Relaxed structures from a DFT study of B on Ga's site next to a vacancy of Ga in GaN (P63mc)

They can include metastable forms and reference structures, such as a clean host or a free molecule. Learned potentials proposed many of the starting structures, and made any amorphous part.

A periodic cell (BGa76N78, charge -2, net moment 1 μB), relaxed in HSE06:
155
Lattice="11.1438 -2.7574 5.1846 -1.592 -8.2721 10.3692 6.3679 -5.5148 -10.3692" pbc="T T T"
N 7.954 -6.436 -8.417
Ga 6.373 -7.363 -7.774
N 4.792 -4.592 -5.874
N 6.378 -7.362 -5.826
N 9.57 -7.345 -5.832
N 12.79 -7.348 -5.816
Ga 6.365 -9.195 -5.158
Ga 9.554 -9.185 -5.184
Ga 4.786 -6.429 -5.199
Ga 7.968 -6.423 -5.203
Ga 11.169 -6.435 -5.186
N 4.768 -6.428 -3.26
N 7.971 -6.433 -3.263
N 6.351 -9.201 -3.21
N 9.554 -9.182 -3.25
N 12.736 -9.195 -3.227
N 15.923 -9.201 -3.228
N 11.155 -6.434 -3.231
N 3.188 -3.671 -3.238
N 6.368 -3.686 -3.228
Ga 15.955 -7.339 -2.661
Ga 4.809 -10.161 -2.558
Ga 11.126 -10.104 -2.574
Ga 14.326 -10.114 -2.588
Ga 9.546 -7.354 -2.593
Ga 12.742 -7.356 -2.591
Ga 4.777 -4.607 -2.578
Ga 7.959 -4.613 -2.576
Ga 7.959 -10.104 -2.535
Ga 6.37 -7.349 -2.543
N 8.077 -10.177 -0.693
N 6.359 -7.18 -0.699
N 4.543 -10.574 -0.62
N 11.17 -10.102 -0.628
N 14.339 -10.119 -0.636
N 3.213 -7.408 -0.635
N 12.747 -7.353 -0.636
N 9.561 -7.346 -0.643
N 4.737 -4.556 -0.63
N 7.985 -4.569 -0.627
N 11.149 -4.588 -0.629
N 3.14 -1.793 -0.633
N 6.111 -12.752 -0.549
B 4.747 -12.027 0.008
Ga 14.326 -11.958 0.011
Ga 7.854 -11.868 0.002
Ga 11.098 -11.943 -0.014
Ga 3.21 -9.244 0.028
Ga 9.498 -9.205 -0.011
Ga 12.743 -9.198 0.005
Ga 4.815 -6.45 -0.006
Ga 7.924 -6.468 -0.011
Ga 11.138 -6.44 -0.003
Ga 14.342 -6.436 -0.013
Ga 6.366 -3.691 -0.011
Ga 3.165 -3.648 0.002
Ga 1.541 -0.856 0.004
N 4.764 -11.975 1.67
N 9.563 -14.714 1.958
N 7.953 -11.955 1.953
N 11.144 -11.955 1.95
N 14.352 -11.973 1.979
N 3.178 -9.199 1.959
N 9.564 -9.191 1.957
N 12.751 -9.202 1.963
N 1.6 -6.441 1.951
N 4.768 -6.422 1.958
N 7.967 -6.424 1.96
N 11.15 -6.436 1.956
N 3.176 -3.669 1.959
N 6.371 -3.676 1.954
N 9.561 -3.655 1.978
N 6.361 -9.195 2.121
Ga 6.337 -12.843 2.514
Ga 4.816 -10.132 2.489
Ga 9.538 -12.864 2.577
Ga 12.737 -12.867 2.592
Ga 7.927 -10.087 2.551
Ga 11.14 -10.11 2.584
Ga 14.352 -10.123 2.594
Ga 3.202 -7.358 2.593
Ga 6.365 -7.391 2.553
Ga 9.543 -7.36 2.583
Ga 12.744 -7.359 2.587
Ga 1.594 -4.603 2.597
Ga 4.777 -4.599 2.587
Ga 7.965 -4.599 2.587
Ga 11.145 -4.602 2.595
Ga 3.186 -1.83 2.587
Ga 6.381 -1.843 2.594
N 6.35 -12.86 4.492
N 9.555 -12.875 4.539
N 12.735 -12.871 4.547
N 4.75 -10.144 4.516
N 11.157 -10.115 4.547
N 9.553 -7.353 4.548
N 12.741 -7.368 4.545
N 4.783 -4.584 4.546
N 11.146 -4.611 4.548
N 14.529 -15.541 4.633
N 1.584 -10.105 4.552
N 7.985 -10.124 4.556
N 3.183 -7.352 4.552
N 6.369 -7.317 4.561
N 1.59 -4.599 4.552
N 7.989 -4.56 4.551
Ga 6.361 -9.194 5.098
Ga 12.807 -14.697 5.191
Ga 7.951 -11.952 5.162
Ga 11.142 -11.953 5.18
Ga 4.775 -11.949 5.185
Ga 3.195 -9.2 5.176
Ga 9.553 -9.199 5.178
Ga 12.764 -9.218 5.179
Ga 1.586 -6.441 5.203
Ga 4.778 -6.428 5.192
Ga 7.961 -6.423 5.18
Ga 11.147 -6.449 5.182
Ga 6.379 -3.674 5.189
Ga 9.593 -3.654 5.194
N 12.741 -14.706 7.138
N 7.955 -11.96 7.127
N 11.142 -11.953 7.136
N 3.181 -9.191 7.138
N 6.358 -9.193 7.104
N 9.555 -9.193 7.139
N 1.555 -6.45 7.148
N 7.957 -6.434 7.142
N 11.145 -6.442 7.137
N 4.756 -6.431 7.153
Ga 7.945 -10.114 7.749
Ga 9.547 -12.867 7.779
Ga 12.737 -12.867 7.783
Ga 1.588 -10.101 7.779
Ga 4.777 -10.111 7.769
Ga 11.148 -10.113 7.769
Ga 6.354 -7.361 7.767
Ga 9.548 -7.354 7.774
Ga -0.047 -7.325 7.832
Ga 3.152 -7.346 7.799
N 4.773 -10.11 9.733
N 7.959 -10.102 9.712
N 11.146 -10.112 9.718
N 3.126 -7.372 9.747
N 6.354 -7.355 9.737
N 9.552 -7.35 9.725
Ga 9.551 -9.192 10.343
Ga 7.962 -11.934 10.378
Ga 11.143 -11.939 10.385
Ga 3.174 -9.189 10.369
Ga 6.368 -9.196 10.374
N 11.136 -11.929 12.349
N 6.393 -9.202 12.345
N 9.55 -9.2 12.277
Ga 8.007 -10.091 13.005

A periodic cell (BGa76N78, charge -1, net moment 2 μB), relaxed in HSE06:
155
Lattice="11.1438 -2.7574 5.1846 -1.592 -8.2721 10.3692 6.3679 -5.5148 -10.3692" pbc="T T T"
N 7.954 -6.436 -8.417
Ga 6.369 -7.363 -7.774
N 4.79 -4.589 -5.875
N 6.373 -7.36 -5.825
N 9.57 -7.344 -5.832
N 12.789 -7.346 -5.818
Ga 6.356 -9.191 -5.171
Ga 4.78 -6.425 -5.202
Ga 7.966 -6.422 -5.204
Ga 11.171 -6.433 -5.187
N 4.766 -6.426 -3.26
N 7.969 -6.43 -3.263
N 6.341 -9.197 -3.204
N 9.551 -9.183 -3.246
N 12.734 -9.192 -3.229
N 15.921 -9.2 -3.228
N 11.154 -6.432 -3.231
N 3.186 -3.669 -3.239
N 6.366 -3.681 -3.232
Ga 15.951 -7.338 -2.661
Ga 4.79 -10.163 -2.561
Ga 7.945 -10.092 -2.633
Ga 11.135 -10.105 -2.591
Ga 14.326 -10.113 -2.592
Ga 12.743 -7.353 -2.593
Ga 9.547 -7.343 -2.599
Ga 4.775 -4.602 -2.581
Ga 7.958 -4.605 -2.581
Ga 6.366 -7.333 -2.549
N 8.155 -10.216 -0.718
N 6.375 -7.222 -0.695
N 6.113 -12.75 -0.55
N 4.543 -10.571 -0.617
N 11.146 -10.103 -0.635
N 14.329 -10.117 -0.638
N 3.215 -7.408 -0.636
N 12.742 -7.352 -0.637
N 9.561 -7.335 -0.644
N 4.745 -4.566 -0.633
N 7.979 -4.565 -0.63
N 11.147 -4.582 -0.63
N 3.141 -1.791 -0.634
B 4.736 -12.024 0.014
Ga 14.321 -11.955 0.009
Ga 7.832 -11.949 0.037
Ga 11.105 -11.944 -0.004
Ga 3.205 -9.242 0.028
Ga 12.744 -9.192 0.004
Ga 9.57 -9.145 0.028
Ga 4.823 -6.462 -0.009
Ga 7.922 -6.451 -0.01
Ga 11.145 -6.424 -0.002
Ga 14.342 -6.434 -0.014
Ga 3.17 -3.654 0.001
Ga 6.362 -3.683 -0.011
Ga 1.535 -0.871 0.006
N 4.764 -11.976 1.669
N 9.561 -14.707 1.955
N 7.95 -11.955 1.961
N 11.141 -11.952 1.952
N 14.347 -11.97 1.976
N 3.183 -9.2 1.958
N 9.564 -9.187 1.964
N 12.747 -9.201 1.959
N 1.602 -6.439 1.953
N 4.775 -6.429 1.954
N 7.968 -6.423 1.957
N 11.15 -6.434 1.955
N 3.179 -3.67 1.959
N 6.37 -3.673 1.952
N 9.559 -3.654 1.977
N 6.379 -9.209 2.056
Ga 6.326 -12.849 2.526
Ga 4.822 -10.131 2.479
Ga 6.37 -7.402 2.541
Ga 9.542 -12.866 2.588
Ga 12.735 -12.867 2.595
Ga 7.931 -10.09 2.574
Ga 11.147 -10.11 2.596
Ga 14.349 -10.121 2.594
Ga 3.204 -7.358 2.59
Ga 12.744 -7.357 2.588
Ga 9.544 -7.347 2.593
Ga 1.595 -4.602 2.596
Ga 4.78 -4.603 2.582
Ga 7.963 -4.596 2.587
Ga 11.143 -4.598 2.594
Ga 3.186 -1.831 2.586
Ga 6.38 -1.841 2.593
N 6.349 -12.859 4.495
N 9.554 -12.872 4.542
N 12.733 -12.87 4.546
N 4.76 -10.139 4.504
N 12.743 -7.367 4.545
N 6.371 -7.328 4.548
N 4.784 -4.586 4.544
N 7.988 -4.561 4.55
N 11.143 -4.61 4.546
N 14.531 -15.538 4.633
N 1.585 -10.105 4.551
N 7.984 -10.121 4.558
N 11.158 -10.113 4.55
N 3.183 -7.351 4.551
N 9.554 -7.352 4.551
N 1.588 -4.595 4.558
Ga 6.362 -9.194 5.115
Ga 12.805 -14.696 5.191
Ga 7.95 -11.952 5.166
Ga 11.143 -11.951 5.184
Ga 4.774 -11.945 5.181
Ga 3.198 -9.202 5.167
Ga 9.556 -9.196 5.183
Ga 12.768 -9.215 5.182
Ga 1.587 -6.442 5.191
Ga 4.782 -6.431 5.181
Ga 7.959 -6.423 5.177
Ga 11.149 -6.448 5.184
Ga 3.191 -3.668 5.172
Ga 6.38 -3.672 5.184
Ga 9.59 -3.654 5.194
N 12.74 -14.704 7.137
N 7.955 -11.957 7.127
N 11.144 -11.952 7.138
N 3.18 -9.188 7.134
N 6.358 -9.191 7.108
N 9.554 -9.192 7.141
N 4.758 -6.43 7.148
N 7.954 -6.433 7.138
N 11.145 -6.442 7.139
N 1.557 -6.44 7.154
Ga 9.548 -12.863 7.778
Ga 12.739 -12.866 7.782
Ga 1.587 -10.102 7.776
Ga 4.776 -10.109 7.768
Ga 7.947 -10.112 7.752
Ga 11.149 -10.111 7.769
Ga 6.357 -7.36 7.766
Ga 9.547 -7.353 7.771
Ga -0.053 -7.328 7.825
Ga 3.159 -7.35 7.781
N 4.765 -10.097 9.731
N 7.954 -10.099 9.713
N 11.145 -10.109 9.721
N 6.346 -7.35 9.736
N 3.109 -7.34 9.74
N 9.546 -7.347 9.725
Ga 9.548 -9.191 10.341
Ga 7.959 -11.93 10.379
Ga 11.144 -11.936 10.382
Ga 3.168 -9.184 10.369
Ga 6.367 -9.193 10.376
N 11.137 -11.925 12.348
N 6.391 -9.199 12.345
N 9.548 -9.198 12.277
Ga 8.003 -10.092 13.004

A periodic cell (BGa76N78, net moment 3 μB), relaxed in HSE06:
155
Lattice="11.1438 -2.7574 5.1846 -1.592 -8.2721 10.3692 6.3679 -5.5148 -10.3692" pbc="T T T"
N 7.953 -6.439 -8.415
Ga 6.369 -7.365 -7.772
N 4.791 -4.588 -5.873
N 6.373 -7.364 -5.814
N 9.569 -7.347 -5.827
N 12.787 -7.348 -5.816
Ga 6.354 -9.202 -5.178
Ga 4.778 -6.423 -5.21
Ga 7.969 -6.422 -5.212
Ga 11.17 -6.433 -5.187
N 4.771 -6.428 -3.251
N 7.964 -6.432 -3.254
N 6.339 -9.207 -3.191
N 9.548 -9.186 -3.239
N 12.734 -9.194 -3.225
N 15.923 -9.201 -3.223
N 11.151 -6.434 -3.23
N 3.186 -3.672 -3.239
N 6.366 -3.678 -3.237
Ga 15.95 -7.338 -2.662
Ga 4.776 -10.178 -2.56
Ga 7.952 -10.106 -2.624
Ga 11.138 -10.109 -2.59
Ga 14.326 -10.114 -2.59
Ga 6.366 -7.353 -2.638
Ga 12.743 -7.354 -2.593
Ga 9.554 -7.348 -2.6
Ga 4.774 -4.593 -2.594
Ga 7.959 -4.596 -2.596
N 8.138 -10.205 -0.704
N 6.376 -7.107 -0.716
N 4.547 -10.568 -0.612
N 11.147 -10.107 -0.634
N 14.33 -10.119 -0.634
N 3.214 -7.415 -0.635
N 12.744 -7.356 -0.637
N 9.563 -7.342 -0.641
N 4.757 -4.58 -0.636
N 7.967 -4.578 -0.636
N 11.143 -4.586 -0.631
N 3.145 -1.798 -0.636
N 6.112 -12.753 -0.55
B 4.738 -12.026 0.013
Ga 7.832 -11.951 0.033
Ga 14.32 -11.958 0.01
Ga 11.104 -11.949 -0.004
Ga 9.578 -9.158 0.031
Ga 12.744 -9.196 0.004
Ga 4.739 -6.424 0.031
Ga 8.006 -6.413 0.033
Ga 11.159 -6.426 0.001
Ga 14.342 -6.434 -0.016
Ga 3.165 -3.652 0.004
Ga 6.362 -3.672 0.001
Ga 1.536 -0.874 0.007
N 4.766 -11.973 1.668
N 9.558 -14.708 1.956
N 7.947 -11.951 1.958
N 11.138 -11.954 1.951
N 14.346 -11.972 1.979
N 3.18 -9.199 1.957
N 6.379 -9.184 2.001
N 9.566 -9.186 1.965
N 12.748 -9.203 1.961
N 1.6 -6.442 1.954
N 4.77 -6.427 1.964
N 7.972 -6.421 1.968
N 11.151 -6.436 1.956
N 3.18 -3.673 1.959
N 6.369 -3.675 1.956
N 9.558 -3.658 1.976
Ga 6.327 -12.852 2.523
Ga 4.816 -10.133 2.463
Ga 9.54 -12.866 2.587
Ga 12.73 -12.871 2.594
Ga 7.935 -10.089 2.559
Ga 11.147 -10.116 2.596
Ga 14.342 -10.126 2.591
Ga 3.191 -7.363 2.601
Ga 6.37 -7.381 2.562
Ga 9.556 -7.351 2.605
Ga 12.744 -7.359 2.59
Ga 1.593 -4.604 2.599
Ga 4.778 -4.592 2.596
Ga 7.964 -4.585 2.602
Ga 11.144 -4.6 2.597
Ga 3.185 -1.832 2.588
Ga 6.378 -1.838 2.597
N 6.349 -12.861 4.495
N 9.55 -12.872 4.541
N 12.727 -12.874 4.545
N 4.771 -10.132 4.483
N 7.972 -10.114 4.539
N 11.153 -10.117 4.549
N 12.745 -7.372 4.547
N 6.372 -7.331 4.545
N 11.144 -4.613 4.548
N 14.532 -15.539 4.635
N 1.585 -10.107 4.55
N 3.183 -7.353 4.554
N 9.555 -7.353 4.555
N 1.588 -4.6 4.562
N 4.783 -4.587 4.551
N 7.988 -4.561 4.556
Ga 6.362 -9.193 5.131
Ga 12.803 -14.7 5.191
Ga 11.138 -11.955 5.185
Ga 14.335 -12.013 5.215
Ga 4.776 -11.941 5.171
Ga 7.949 -11.949 5.157
Ga 3.199 -9.204 5.162
Ga 9.551 -9.198 5.181
Ga 12.751 -9.218 5.185
Ga 1.583 -6.447 5.194
Ga 4.779 -6.432 5.187
Ga 7.963 -6.422 5.183
Ga 11.15 -6.449 5.189
Ga 3.188 -3.671 5.178
Ga 6.379 -3.671 5.191
Ga 9.593 -3.655 5.199
N 12.739 -14.706 7.137
N 7.954 -11.956 7.121
N 11.142 -11.954 7.138
N 3.182 -9.192 7.129
N 6.357 -9.192 7.111
N 9.55 -9.195 7.138
N 4.758 -6.434 7.148
N 7.953 -6.435 7.141
N 11.145 -6.444 7.144
N 1.556 -6.444 7.157
Ga 9.547 -12.864 7.776
Ga 12.734 -12.87 7.782
Ga 1.587 -10.102 7.773
Ga 4.774 -10.107 7.769
Ga 7.946 -10.113 7.753
Ga 11.145 -10.115 7.769
Ga 3.16 -7.355 7.78
Ga 6.357 -7.359 7.771
Ga 9.545 -7.357 7.772
Ga -0.055 -7.334 7.827
N 4.764 -10.102 9.732
N 7.949 -10.107 9.713
N 11.143 -10.112 9.721
N 6.345 -7.354 9.738
N 9.543 -7.354 9.728
N 3.108 -7.343 9.739
Ga 9.546 -9.198 10.341
Ga 7.964 -11.93 10.381
Ga 11.144 -11.939 10.382
Ga 3.166 -9.184 10.371
Ga 6.366 -9.194 10.379
N 11.137 -11.929 12.347
N 6.39 -9.202 12.346
N 9.547 -9.205 12.277
Ga 8.001 -10.095 13.007

A periodic cell (BGa76N78, charge +1), relaxed in HSE06:
155
Lattice="11.1438 -2.7574 5.1846 -1.592 -8.2721 10.3692 6.3679 -5.5148 -10.3692" pbc="T T T"
N 7.96 -6.433 -8.42
Ga 6.382 -7.369 -7.775
N 12.52 -7.468 -5.896
N 4.796 -4.584 -5.882
N 6.364 -7.364 -5.824
N 9.537 -7.35 -5.827
Ga 6.361 -9.202 -5.172
Ga 4.778 -6.427 -5.202
Ga 7.941 -6.424 -5.2
Ga 11.09 -6.397 -5.157
N 6.353 -9.208 -3.208
N 9.552 -9.19 -3.232
N 12.736 -9.2 -3.222
N 15.931 -9.196 -3.23
N 4.775 -6.432 -3.243
N 7.949 -6.434 -3.24
N 11.132 -6.427 -3.22
N 3.187 -3.675 -3.247
N 6.366 -3.677 -3.237
N 14.327 -6.431 -2.996
Ga 16.006 -7.351 -2.68
Ga 7.962 -10.111 -2.593
Ga 11.134 -10.12 -2.589
Ga 14.335 -10.109 -2.582
Ga 6.359 -7.362 -2.596
Ga 9.533 -7.355 -2.59
Ga 12.686 -7.381 -2.578
Ga 4.773 -4.597 -2.598
Ga 7.955 -4.599 -2.591
Ga 4.787 -10.168 -2.547
N 6.185 -12.738 -0.553
N 7.971 -10.108 -0.642
N 11.143 -10.113 -0.638
N 14.33 -10.114 -0.633
N 3.214 -7.426 -0.634
N 6.351 -7.401 -0.637
N 9.548 -7.353 -0.638
N 12.729 -7.36 -0.629
N 4.767 -4.603 -0.643
N 7.957 -4.608 -0.635
N 11.14 -4.59 -0.62
N 3.157 -1.809 -0.641
N 4.804 -10.391 -0.549
Ga 11.12 -11.952 -0.013
Ga 14.338 -11.956 0.004
B 4.866 -11.943 0.008
Ga 7.918 -11.927 0.005
Ga 3.266 -9.288 0.029
Ga 6.361 -9.258 0.003
Ga 9.555 -9.189 0.002
Ga 12.737 -9.204 0.008
Ga 7.947 -6.453 0.002
Ga 4.779 -6.449 0
Ga 11.137 -6.432 0.008
Ga 14.336 -6.435 -0.022
Ga 3.177 -3.666 -0.002
Ga 6.363 -3.687 -0.009
Ga 9.544 -3.674 0.015
Ga 1.56 -0.871 0.002
N 4.803 -11.943 1.673
N 9.552 -14.702 1.942
N 11.138 -11.953 1.941
N 6.372 -3.684 1.944
N 14.355 -11.973 1.968
N 7.965 -11.942 1.951
N 3.194 -9.203 1.959
N 6.376 -9.191 1.951
N 9.559 -9.189 1.955
N 12.746 -9.207 1.961
N 1.601 -6.444 1.95
N 4.78 -6.435 1.953
N 7.964 -6.427 1.959
N 11.15 -6.434 1.958
N 3.186 -3.675 1.954
N 9.56 -3.652 1.983
Ga 6.355 -12.854 2.523
Ga 12.736 -12.868 2.543
Ga 4.793 -10.146 2.532
Ga 6.37 -1.842 2.543
Ga 9.548 -12.868 2.583
Ga 7.968 -10.104 2.592
Ga 11.146 -10.114 2.59
Ga 14.342 -10.13 2.592
Ga 3.194 -7.354 2.592
Ga 6.372 -7.352 2.589
Ga 9.556 -7.35 2.593
Ga 12.746 -7.361 2.586
Ga 1.598 -4.604 2.595
Ga 4.778 -4.597 2.588
Ga 7.969 -4.585 2.592
Ga 11.151 -4.598 2.596
Ga 3.185 -1.835 2.585
N 6.349 -12.859 4.496
N 9.538 -12.861 4.543
N 12.732 -12.652 4.475
N 4.782 -10.123 4.5
N 7.962 -10.104 4.543
N 11.143 -10.107 4.546
N 3.185 -7.356 4.548
N 12.753 -7.378 4.542
N 6.38 -7.337 4.545
N 9.558 -7.346 4.546
N 4.779 -4.601 4.547
N 11.163 -4.612 4.546
N 14.844 -15.6 4.571
N 1.585 -10.098 4.558
N 1.592 -4.601 4.554
N 8.004 -4.544 4.554
Ga 4.778 -11.943 5.179
Ga 7.935 -11.941 5.168
Ga 11.09 -11.929 5.21
Ga 3.197 -9.198 5.174
Ga 6.366 -9.186 5.167
Ga 9.549 -9.181 5.185
Ga 12.761 -9.224 5.181
Ga 11.163 -6.451 5.183
Ga 1.588 -6.44 5.195
Ga 4.776 -6.442 5.188
Ga 7.977 -6.417 5.184
Ga 3.182 -3.677 5.183
Ga 6.383 -3.723 5.212
Ga 9.616 -3.66 5.208
N 7.951 -11.954 7.128
N 11.13 -11.946 7.145
N 3.188 -9.196 7.13
N 6.363 -9.19 7.127
N 9.548 -9.191 7.137
N 4.771 -6.439 7.144
N 7.959 -6.426 7.138
N 11.152 -6.443 7.135
N 1.576 -6.441 7.157
Ga 9.538 -12.86 7.797
Ga 12.73 -12.81 7.793
Ga 1.59 -10.107 7.77
Ga 4.777 -10.11 7.776
Ga 7.952 -10.113 7.767
Ga 11.144 -10.099 7.775
Ga 3.173 -7.359 7.772
Ga 6.368 -7.355 7.778
Ga -0.032 -7.325 7.818
Ga 9.553 -7.35 7.77
N 4.773 -10.11 9.739
N 7.954 -10.115 9.726
N 11.147 -10.11 9.723
N 6.361 -7.358 9.744
N 9.552 -7.353 9.719
N 3.139 -7.35 9.727
Ga 9.554 -9.191 10.342
Ga 11.137 -11.933 10.391
Ga 3.169 -9.187 10.358
Ga 6.374 -9.199 10.372
N 9.564 -9.189 12.276
N 11.142 -11.924 12.351
N 6.395 -9.206 12.369
Ga 8.02 -10.079 12.984

A periodic cell (BGa76N78, charge +2, net moment 1 μB), relaxed in HSE06:
155
Lattice="11.1438 -2.7574 5.1846 -1.592 -8.2721 10.3692 6.3679 -5.5148 -10.3692" pbc="T T T"
N 7.953 -6.427 -8.431
Ga 6.376 -7.374 -7.77
N 12.522 -7.462 -5.898
N 4.797 -4.582 -5.882
N 6.363 -7.362 -5.825
N 9.533 -7.348 -5.829
Ga 6.363 -9.199 -5.171
Ga 4.78 -6.423 -5.2
Ga 7.938 -6.42 -5.204
Ga 11.088 -6.401 -5.157
N 6.35 -9.204 -3.2
N 9.548 -9.195 -3.229
N 12.74 -9.198 -3.224
N 15.941 -9.185 -3.246
N 4.774 -6.429 -3.243
N 7.945 -6.432 -3.246
N 11.13 -6.429 -3.223
N 3.184 -3.675 -3.246
N 6.366 -3.673 -3.238
N 14.327 -6.424 -2.999
Ga 15.994 -7.347 -2.672
Ga 7.955 -10.111 -2.608
Ga 11.139 -10.116 -2.593
Ga 14.341 -10.103 -2.589
Ga 6.358 -7.355 -2.595
Ga 9.529 -7.352 -2.6
Ga 12.687 -7.378 -2.584
Ga 4.772 -4.593 -2.599
Ga 7.951 -4.599 -2.592
Ga 4.781 -10.159 -2.548
N 5.61 -12.943 -0.687
N 7.961 -10.097 -0.645
N 11.144 -10.114 -0.638
N 14.335 -10.111 -0.639
N 3.214 -7.415 -0.634
N 6.351 -7.398 -0.634
N 12.732 -7.36 -0.636
N 9.544 -7.343 -0.647
N 4.767 -4.595 -0.643
N 7.955 -4.607 -0.637
N 11.138 -4.595 -0.63
N 3.145 -1.794 -0.643
N 4.785 -10.357 -0.527
Ga 11.191 -11.949 -0.007
Ga 14.355 -11.95 0.005
Ga 3.246 -9.253 0.044
Ga 6.347 -9.237 0.022
Ga 12.747 -9.198 0.004
Ga 9.582 -9.15 0.002
Ga 4.777 -6.439 0.004
Ga 7.944 -6.446 0.004
Ga 11.142 -6.432 -0.002
Ga 14.336 -6.434 -0.022
Ga 3.173 -3.673 -0.002
Ga 6.364 -3.687 -0.008
Ga 9.547 -3.68 0.006
Ga 1.506 -0.962 0.005
B 4.782 -11.818 0.095
Ga 8.233 -11.781 0.104
N 4.785 -11.897 1.691
N 9.555 -14.705 1.945
N 11.142 -11.961 1.942
N 9.555 -9.2 1.95
N 11.149 -6.458 1.944
N 6.376 -3.684 1.944
N 14.354 -11.968 1.971
N 7.967 -11.943 1.951
N 3.186 -9.185 1.971
N 6.373 -9.182 1.961
N 12.745 -9.212 1.956
N 1.598 -6.44 1.954
N 4.777 -6.429 1.957
N 7.967 -6.426 1.959
N 3.183 -3.671 1.955
N 9.571 -3.663 1.974
Ga 6.334 -12.852 2.509
Ga 6.381 -1.847 2.547
Ga 9.57 -12.889 2.609
Ga 12.748 -12.877 2.554
Ga 4.782 -10.112 2.561
Ga 7.958 -10.079 2.616
Ga 11.15 -10.117 2.594
Ga 14.342 -10.124 2.592
Ga 9.555 -7.356 2.593
Ga 12.747 -7.37 2.584
Ga 3.189 -7.34 2.605
Ga 6.371 -7.336 2.595
Ga 1.597 -4.604 2.602
Ga 4.78 -4.59 2.59
Ga 7.975 -4.581 2.588
Ga 11.148 -4.632 2.586
Ga 3.182 -1.835 2.587
N 15.189 -15.699 4.506
N 6.344 -12.855 4.476
N 9.533 -12.862 4.548
N 12.728 -12.654 4.483
N 4.779 -10.113 4.515
N 7.953 -10.109 4.549
N 11.142 -10.111 4.547
N 9.547 -7.37 4.543
N 12.76 -7.394 4.539
N 6.381 -7.328 4.548
N 11.155 -4.709 4.532
N 4.787 -4.592 4.549
N 8.023 -4.527 4.549
N 1.587 -10.097 4.559
N 3.183 -7.348 4.564
N 1.593 -4.603 4.566
Ga 4.776 -11.938 5.179
Ga 7.926 -11.945 5.17
Ga 11.088 -11.93 5.216
Ga 3.191 -9.193 5.181
Ga 6.363 -9.176 5.176
Ga 9.544 -9.195 5.191
Ga 12.761 -9.228 5.185
Ga 11.159 -6.508 5.187
Ga 1.58 -6.442 5.199
Ga 4.779 -6.433 5.189
Ga 7.983 -6.412 5.18
Ga 3.186 -3.675 5.183
Ga 6.396 -3.716 5.211
Ga 9.668 -3.697 5.194
N 7.946 -11.956 7.123
N 11.126 -11.946 7.147
N 3.184 -9.196 7.139
N 6.361 -9.187 7.13
N 9.545 -9.193 7.14
N 4.771 -6.437 7.148
N 7.962 -6.419 7.132
N 11.154 -6.447 7.138
N 1.552 -6.454 7.191
Ga -0.088 -7.343 7.744
Ga 9.534 -12.862 7.79
Ga 12.726 -12.805 7.797
Ga 1.584 -10.108 7.763
Ga 4.779 -10.109 7.779
Ga 7.948 -10.116 7.762
Ga 11.143 -10.099 7.775
Ga 3.175 -7.361 7.755
Ga 6.376 -7.353 7.773
Ga 9.552 -7.348 7.764
N 4.774 -10.106 9.745
N 7.952 -10.122 9.718
N 11.146 -10.113 9.724
N 3.182 -7.362 9.721
N 6.387 -7.367 9.743
N 9.558 -7.343 9.709
Ga 9.548 -9.181 10.307
Ga 11.132 -11.943 10.375
Ga 3.17 -9.205 10.369
Ga 6.383 -9.208 10.381
N 9.554 -9.158 12.229
N 11.13 -11.942 12.336
N 6.416 -9.218 12.39
Ga 8.065 -10.097 12.96
